Relaxed structures from a DFT study of a Si dangling bond (backed by two O and one Si) near the interface of SiO2 on Si(111)

They can include metastable forms and reference structures, such as a clean host or a free molecule. Learned potentials proposed many of the starting structures, and made any amorphous part.

A periodic cell (H11O170Si364, charge +1), relaxed in HSE06:
545
Lattice="11.5491 13.3358 0 -11.5491 13.3358 0 -0.2515 0.7446 30.4363" pbc="T T T"
Si -2.005 3.617 0.558
Si -2.006 16.954 0.566
Si -0.108 0.28 0.701
Si 1.961 3.452 0.744
Si 0.026 6.898 0.735
Si 3.754 6.931 0.733
Si -5.949 10.333 0.7
Si -1.964 10.259 0.684
Si 1.849 10.279 0.736
Si 5.598 10.332 0.694
Si -3.94 13.542 0.661
Si 7.608 13.544 0.656
Si -0.105 13.618 0.702
Si 0.024 20.237 0.74
Si 3.753 20.267 0.743
Si -1.969 23.593 0.68
Si 1.849 23.613 0.737
Si -7.769 13.728 0.792
Si 3.778 13.731 0.795
Si 1.957 16.792 0.756
Si -5.872 16.934 0.835
Si 5.676 16.935 0.838
Si -3.933 6.853 0.857
Si -3.933 20.191 0.858
Si -0.085 2.506 1.441
Si -3.96 9.169 1.357
Si 7.586 9.169 1.359
Si -9.698 12.522 1.446
Si 1.852 12.522 1.448
Si -3.899 15.8 1.409
Si -0.088 15.843 1.448
Si 7.651 15.801 1.406
Si 1.898 5.719 1.483
Si -1.938 5.801 1.484
Si -0.057 9.136 1.496
Si -7.799 9.152 1.529
Si 3.75 9.151 1.525
Si -5.875 12.524 1.512
Si -2.005 12.474 1.478
Si 5.673 12.524 1.505
Si 9.541 12.472 1.476
Si -1.939 19.139 1.489
Si 1.895 19.059 1.492
Si -0.06 22.474 1.497
Si -5.888 19.154 1.585
Si 5.661 19.154 1.589
Si -7.726 15.838 1.762
Si 3.822 15.84 1.767
Si -0.077 2.494 3.819
Si -1.964 5.8 3.839
Si 1.872 5.775 3.848
Si -0.073 9.14 3.845
Si -3.934 9.159 3.757
Si 7.614 9.159 3.759
Si -9.703 12.499 3.818
Si -2.002 12.481 3.833
Si 1.847 12.499 3.819
Si 9.546 12.48 3.831
Si -3.903 15.808 3.795
Si -0.078 15.83 3.825
Si 7.646 15.808 3.793
Si -1.965 19.137 3.843
Si -0.075 22.478 3.846
Si -7.777 9.151 3.872
Si 3.773 9.15 3.869
Si -5.86 12.498 3.864
Si 5.69 12.497 3.859
Si 1.87 19.112 3.854
Si -5.867 19.158 3.916
Si 5.683 19.158 3.918
Si -7.759 15.824 4.05
Si 3.791 15.824 4.054
Si -3.908 4.698 4.601
Si -0.058 4.696 4.646
Si -2.015 8.04 4.594
Si 1.851 8.014 4.613
Si -5.837 8.06 4.635
Si 5.712 8.059 4.634
Si -7.788 11.384 4.636
Si -3.928 11.365 4.604
Si -0.072 11.373 4.609
Si 3.762 11.383 4.634
Si 7.62 11.365 4.604
Si -1.992 14.705 4.615
Si 9.558 14.704 4.611
Si -3.909 18.034 4.602
Si -2.015 21.377 4.596
Si 1.849 21.352 4.616
Si -0.073 24.71 4.61
Si 3.778 4.721 4.728
Si -9.724 14.7 4.663
Si -5.805 14.702 4.677
Si 1.825 14.7 4.666
Si 5.744 14.701 4.675
Si -0.059 18.032 4.651
Si 3.777 18.058 4.731
Si -3.911 4.707 6.96
Si -0.064 4.703 6.994
Si -2.007 8.04 6.965
Si 1.853 8.028 6.966
Si -5.839 8.055 6.989
Si 5.712 8.055 6.989
Si -7.782 11.379 6.995
Si -3.921 11.364 6.966
Si -0.078 11.374 6.967
Si 3.769 11.379 6.993
Si 7.629 11.363 6.966
Si -9.717 14.697 7.019
Si -5.822 14.699 7.019
Si -1.997 14.706 6.976
Si 1.831 14.697 7.02
Si 5.727 14.698 7.018
Si 9.553 14.704 6.972
Si -3.91 18.044 6.961
Si -0.065 18.04 6.998
Si -2.006 21.377 6.968
Si 1.852 21.364 6.969
Si -0.078 24.71 6.968
Si 3.779 4.715 7.053
Si 3.778 18.051 7.055
Si -1.996 3.593 7.749
Si 1.839 10.251 7.746
Si -0.092 0.248 7.789
Si 1.849 3.59 7.79
Si -3.923 6.928 7.769
Si -0.073 6.933 7.754
Si 3.783 6.945 7.776
Si -5.847 10.275 7.771
Si -1.996 10.261 7.762
Si 5.703 10.274 7.773
Si -7.769 13.601 7.788
Si -3.906 13.577 7.773
Si -0.092 13.583 7.789
Si 3.779 13.601 7.787
Si 7.644 13.577 7.772
Si -5.823 16.932 7.764
Si -1.996 16.931 7.754
Si 1.848 16.926 7.792
Si 5.726 16.932 7.763
Si -3.923 20.264 7.771
Si -0.073 20.27 7.759
Si 3.782 20.281 7.777
Si -1.996 23.597 7.765
Si 1.837 23.587 7.751
Si -1.997 3.598 10.097
Si 1.852 3.594 10.135
Si -3.927 6.933 10.134
Si -0.061 6.935 10.113
Si 3.784 6.934 10.121
Si 1.832 10.246 10.099
Si -5.848 10.273 10.127
Si -1.995 10.269 10.128
Si 5.706 10.272 10.129
Si -3.917 13.579 10.123
Si -0.098 13.583 10.145
Si 7.632 13.577 10.122
Si 11.452 13.582 10.146
Si -5.816 16.932 10.106
Si -1.997 16.938 10.102
Si 1.85 16.931 10.136
Si 5.731 16.932 10.106
Si -3.923 20.27 10.136
Si -0.062 20.272 10.118
Si 3.78 20.27 10.122
Si -1.993 23.603 10.131
Si 1.829 23.58 10.104
Si -7.771 13.601 10.153
Si 3.777 13.602 10.153
Si -0.088 2.485 10.886
Si -1.984 5.825 10.872
Si 1.865 5.819 10.906
Si -0.085 9.144 10.933
Si -7.783 9.159 10.877
Si -3.917 9.166 10.907
Si 3.768 9.159 10.875
Si -9.71 12.461 10.884
Si -5.839 12.486 10.936
Si 1.838 12.461 10.883
Si 5.708 12.486 10.934
Si -3.9 15.802 10.886
Si -0.088 15.82 10.887
Si 7.647 15.8 10.883
Si -7.745 15.851 10.887
Si 3.801 15.852 10.89
Si -5.853 19.143 10.909
Si 5.693 19.143 10.908
Si -1.983 19.165 10.885
Si 1.864 19.154 10.912
Si -3.914 22.501 10.916
Si -0.087 22.479 10.945
Si -2.02 12.478 10.961
Si 9.529 12.478 10.962
Si -0.083 2.483 13.23
Si -1.972 5.825 13.217
Si 3.767 9.16 13.214
Si -9.721 12.445 13.227
Si 1.828 12.448 13.228
Si -3.887 15.799 13.232
Si -0.084 15.824 13.228
Si 7.66 15.795 13.229
Si -7.73 15.877 13.232
Si 3.816 15.88 13.235
Si -1.966 19.171 13.231
Si 3.757 22.493 13.215
Si 1.884 5.818 13.268
Si -0.098 9.142 13.309
Si -3.924 9.177 13.267
Si -5.844 12.488 13.301
Si -2.05 12.49 13.334
Si 5.706 12.49 13.299
Si 9.503 12.487 13.335
Si -5.857 19.133 13.267
Si 5.682 19.132 13.266
Si 1.876 19.154 13.272
Si -3.909 22.506 13.276
Si -0.101 22.47 13.322
Si -9.66 14.709 13.837
Si 1.885 14.71 13.838
Si -5.859 8.045 13.941
Si 5.697 8.045 13.941
Si -3.882 18.033 13.931
Si 7.659 18.03 13.922
Si -0.051 4.71 14.007
Si 1.867 8.04 14.035
Si -7.782 11.361 14.022
Si 3.766 11.363 14.021
Si -5.829 14.741 14.022
Si 5.715 14.742 14.022
Si -0.053 18.041 14.023
Si -2.04 8.015 14.082
Si -0.122 11.377 14.065
Si -1.976 14.726 14.116
Si 9.571 14.725 14.115
Si -2.037 21.35 14.132
Si 1.865 21.372 14.051
Si -0.119 24.709 14.068
Si -3.958 11.358 14.192
Si 7.589 11.357 14.186
Si -7.774 18.064 14.177
Si 3.767 18.066 14.185
Si -9.621 14.677 16.118
Si 1.924 14.686 16.12
Si -3.856 17.998 16.244
Si 7.677 17.993 16.234
Si 5.698 8.046 16.256
Si -5.872 8.051 16.257
Si -0.022 4.664 16.36
Si 1.921 8.07 16.394
Si -7.817 11.347 16.366
Si -0.185 11.372 16.425
Si 3.746 11.356 16.367
Si -5.837 14.75 16.364
Si 5.713 14.752 16.365
Si -0.02 18.053 16.369
Si 1.873 21.377 16.404
Si -0.18 24.702 16.424
Si -2.124 7.966 16.47
Si 9.6 14.739 16.508
Si -1.949 14.751 16.507
Si -2.073 21.287 16.527
Si -4.009 11.337 16.618
Si 7.546 11.335 16.605
Si -7.771 18.07 16.62
Si 3.766 18.076 16.631
Si -0.04 6.936 17.009
Si -7.75 13.585 17.029
Si 3.795 13.595 17.03
Si -4.124 6.783 17.14
Si 1.767 10.305 17.085
Si -11.479 13.626 17.063
Si 0.065 13.634 17.064
Si 1.763 23.615 17.094
Si 1.836 3.443 17.155
Si -1.953 3.679 17.224
Si 7.604 13.645 17.176
Si -3.941 13.652 17.176
Si 1.812 16.79 17.153
Si -5.742 16.98 17.156
Si -1.931 17.022 17.237
Si 5.792 16.981 17.159
Si -4.096 20.128 17.155
Si -0.041 20.266 17.175
Si 3.871 7.046 17.305
Si -5.998 10.162 17.276
Si -2.064 10.16 17.306
Si 5.559 10.157 17.27
Si 3.845 20.396 17.311
Si -2.062 23.505 17.31
H -7.807 13.623 18.508
H 3.742 13.624 18.509
O -10.998 13.808 18.638
O 0.545 13.795 18.642
O 1.531 3.01 18.735
O -4.616 6.475 18.707
O 1.627 10.311 18.723
O 1.522 16.33 18.728
O -4.645 19.808 18.702
O 1.648 23.651 18.724
O -4.132 13.869 18.8
O 7.424 13.871 18.798
O -5.409 17.218 18.762
O 6.153 17.226 18.763
O -1.801 3.966 18.861
O 4.134 7.44 18.91
O 5.238 9.847 18.881
O -6.307 9.861 18.888
O -1.814 17.256 18.873
O 4.143 20.793 18.91
O -1.988 9.832 18.954
O -2.007 23.299 18.956
Si -0.215 7.201 19.297
Si -10.345 14.976 19.548
Si 1.199 14.969 19.548
Si 0.173 20.17 19.506
Si -4.984 18.514 19.648
Si 6.559 18.523 19.649
Si 4.556 8.719 19.85
Si -7.014 8.743 19.857
H 1.222 19.194 19.88
O -3.498 11.665 20.007
O -1.284 19.614 20.046
O -1.285 6.311 20.063
O 0.61 8.291 20.105
O 7.982 11.688 20.094
O 0.604 21.635 20.11
Si -2.034 4.815 20.212
Si 1.649 9.61 20.154
Si -3.516 13.272 20.15
Si 8.028 13.293 20.163
Si -2.02 18.166 20.209
Si 1.611 22.913 20.15
O 9.537 13.816 20.343
O -9.005 14.437 20.265
O 2.543 14.432 20.262
Si -2.632 10.358 20.358
O -2.026 13.826 20.359
Si -2.647 23.729 20.376
O -3.612 4.929 20.466
O 3.146 9.179 20.514
O -3.613 18.255 20.453
O 3.139 22.543 20.521
O 0.131 1.916 20.715
O 0.133 15.237 20.723
O -6.23 18.712 20.673
O 5.321 18.726 20.675
O -3.564 22.589 21.048
O -6.017 8.514 21.135
O 5.537 8.495 21.133
O -3.565 9.252 21.059
O 1.132 10.655 21.242
O 1.112 24.005 21.217
O -1.462 10.683 21.398
O -4.374 13.697 21.412
O 7.203 13.815 21.411
Si -0.915 14.243 21.444
Si 10.638 14.246 21.434
O -1.497 24.067 21.434
O -1.367 4.207 21.517
O -6.779 14.698 21.543
O 4.767 14.717 21.543
O -1.415 17.494 21.525
Si -8.373 14.788 21.702
Si 3.172 14.798 21.696
O -0.177 12.896 21.935
O -0.167 26.25 21.948
Si -0.121 11.292 22.031
Si -0.121 24.637 22.025
Si -4.843 9.175 22.059
Si 6.72 9.16 22.053
O -8.816 16.285 22.141
O 2.73 16.295 22.132
Si -6.347 18.84 22.284
Si 5.194 18.858 22.287
Si -5.518 14.187 22.398
Si 6.028 14.212 22.401
O 1.402 6.745 22.542
O -5.236 10.642 22.61
O 6.305 10.618 22.613
O 10.017 15.154 22.631
O 1.389 20.155 22.596
O -4.91 6.111 22.679
O -1.521 15.126 22.661
O -4.904 19.428 22.679
O 3.948 6.432 22.758
O -8.905 13.766 22.845
O 2.642 13.773 22.84
O 3.943 19.783 22.763
Si -1.096 3.369 22.871
H 0.573 7.049 22.911
Si -1.106 16.691 22.876
H 0.611 20.564 22.974
O -6.415 17.433 23.071
O 5.134 17.447 23.069
O 0.443 3.443 23.244
O 0.438 16.775 23.233
O -5.978 12.987 23.343
O 5.581 12.972 23.297
O -4.925 15.342 23.34
O 6.591 15.341 23.389
O -4.429 21.733 23.441
Si 2.007 3.376 23.532
O -4.445 8.415 23.45
Si 1.999 16.724 23.519
Si 2.558 6.318 23.602
O -0.003 10.833 23.554
Si 2.554 19.678 23.617
O 0.013 24.174 23.55
Si -5.511 11.565 23.907
Si 6.037 11.561 23.893
Si -4.525 6.903 24.018
Si -4.514 20.224 24.013
O -1.844 4.056 24.104
O 2.475 4.79 24.087
Si -5.536 16.595 24.133
Si 5.996 16.617 24.15
O -1.833 17.364 24.133
O 2.462 18.141 24.068
Si -9.28 14.024 24.408
Si 2.268 14.038 24.403
O -3.127 6.339 24.635
O 2.349 15.627 24.65
O -3.122 19.659 24.637
O -10.799 13.589 24.674
O 0.749 13.597 24.667
O -9.2 15.613 24.66
O -6.732 11.031 24.809
O 4.811 11.045 24.799
O -4.308 17.382 24.789
O 7.237 17.397 24.794
O 2.29 10.876 24.946
O -4.216 11.741 24.874
O 7.327 11.747 24.866
H -1.692 13.107 24.894
H 9.859 13.095 24.89
O 2.335 7.146 24.981
Si 0.711 10.582 24.973
O 2.367 20.477 25.019
Si 0.716 23.909 24.967
O 2.297 24.2 24.957
Si -2.9 4.774 25.065
Si -2.897 18.095 25.071
O -5.742 19.965 25.055
O 5.801 19.966 25.061
O 0.567 9.024 25.306
O 3.302 13.241 25.348
O 0.576 22.347 25.297
O -8.244 13.229 25.353
O -6.498 16.156 25.351
O 5.026 16.207 25.369
Si -8.006 11.647 25.591
Si 3.539 11.657 25.583
Si -0.436 13.071 25.639
Si -0.437 26.392 25.64
O 0.006 11.556 26.047
O 0.007 24.877 26.047
Si 1.455 7.928 26.088
Si 1.464 21.266 26.102
Si -4.012 11.971 26.468
Si 7.531 11.975 26.46
O -2.444 4.648 26.608
O -2.459 17.979 26.621
Si -5.818 19.598 26.636
Si 5.733 19.614 26.647
O 7.511 13.54 26.847
O -2.612 11.294 26.915
O 8.931 11.298 26.91
O -4.029 13.536 26.852
Si -6.456 16.572 26.915
Si 5.093 16.6 26.936
O 0.332 7.125 26.958
O -0.571 13.976 26.954
O 10.972 13.961 26.955
O -5.762 18.033 27.007
O 5.805 18.052 27.035
O 0.338 20.464 26.969
O -4.513 7.04 27.171
O 2.466 8.568 27.177
O -7.79 11.441 27.182
O 3.753 11.442 27.174
O -4.513 20.344 27.178
O 2.464 21.918 27.196
O 4.361 6.791 27.269
O -5.19 11.253 27.274
O 6.353 11.257 27.266
O 4.361 20.138 27.279
O -7.911 16.633 27.584
O 3.642 16.666 27.611
O -5.623 15.463 27.723
O 5.921 15.47 27.722
O -0.612 3.145 27.802
O -0.92 9.368 27.802
O -3.056 15.741 27.812
O 8.486 15.749 27.792
O -0.612 16.491 27.812
O -0.926 22.704 27.797
Si -2.123 3.705 27.89
O -9.978 15.107 27.938
O 1.576 15.124 27.934
Si -2.126 17.041 27.901
Si 3.756 8.074 28.018
O -6.667 9.227 28.034
O 4.879 9.224 28.013
Si -6.537 10.831 28.012
Si 5.007 10.828 28.002
Si -4.241 14.684 27.968
Si 7.304 14.691 27.96
Si 3.755 21.417 28.032
Si -0.026 1.655 28.052
O -2.084 7.049 28.099
Si -0.646 7.782 28.08
Si -2.236 10.269 28.104
Si -0.02 15.003 28.054
O -2.082 20.382 28.1
Si -0.646 21.12 28.083
Si -2.246 23.601 28.095
O -3.485 22.565 28.244
Si -3.578 7.629 28.309
O -3.476 9.237 28.271
Si -3.579 20.957 28.303
Si -8.85 15.967 28.704
Si 2.697 15.981 28.714
O -2.323 4.418 29.334
O -2.328 17.757 29.343
O -0.458 1.08 29.495
O 0.007 7.608 29.539
O 3.383 7.686 29.528
O -2.069 11.096 29.476
O -6.483 11.346 29.531
O 5.061 11.335 29.523
O -4.234 14.077 29.46
O 7.319 14.087 29.454
O -0.446 14.42 29.496
O 0.003 20.952 29.544
O 3.38 21.021 29.538
O -2.085 24.421 29.471
O 2.007 3.815 29.588
O -8.03 14.912 29.631
O 3.514 14.92 29.635
O 1.995 17.157 29.6
O -4.265 7.22 29.692
H 1.612 10.984 29.681
O -4.262 20.563 29.693
H 1.614 24.317 29.682
H -6.281 17.693 29.791
H 5.264 17.695 29.795
